Relaxed structures from a DFT study of gaseous ZnMe(NEtMe); name: (ethylmethylamido)(methyl)zinc

They can include metastable forms and fragments. An ion may have rearranged or come apart. Learned potentials proposed many of the starting structures.

The neutral form of ZnMe(NEtMe) (4 C, 11 H, 1 N and 1 Zn atoms, singlet), relaxed in ωB97X-D3(BJ):
17
pbc="F F F"
Zn -0.563 -0.716 -0.856
C -1.4 -1.147 -2.543
H -2.352 -1.682 -2.395
H -0.749 -1.781 -3.167
H -1.619 -0.229 -3.113
C 0.527 1.964 -0.071
C 0.729 0.976 1.071
N 0.221 -0.337 0.742
C 0.398 -1.297 1.808
H 1.051 1.626 -0.982
H 0.915 2.962 0.182
H -0.546 2.077 -0.308
H 1.811 0.925 1.318
H 0.232 1.37 1.983
H -0.123 -0.99 2.739
H -0.001 -2.284 1.523
H 1.467 -1.438 2.07

The anion of ZnMe(NEtMe) (4 C, 11 H, 1 N and 1 Zn atoms, charge -1, doublet), relaxed in ωB97X-D3(BJ):
17
pbc="F F F"
Zn -1.857 -0.514 0.503
C -2.524 -1.018 -1.349
H -1.795 -1.682 -1.855
H -3.497 -1.537 -1.327
H -2.637 -0.111 -1.976
C 1.902 -0.273 -0.496
C 0.677 0.649 -0.35
N -0.169 0.373 0.782
C 0.414 0.758 2.036
H 2.561 -0.21 0.386
H 1.573 -1.321 -0.595
H 2.503 -0.009 -1.386
H 0.075 0.561 -1.273
H 1.047 1.705 -0.325
H 0.714 1.835 2.054
H -0.315 0.609 2.851
H 1.327 0.183 2.32
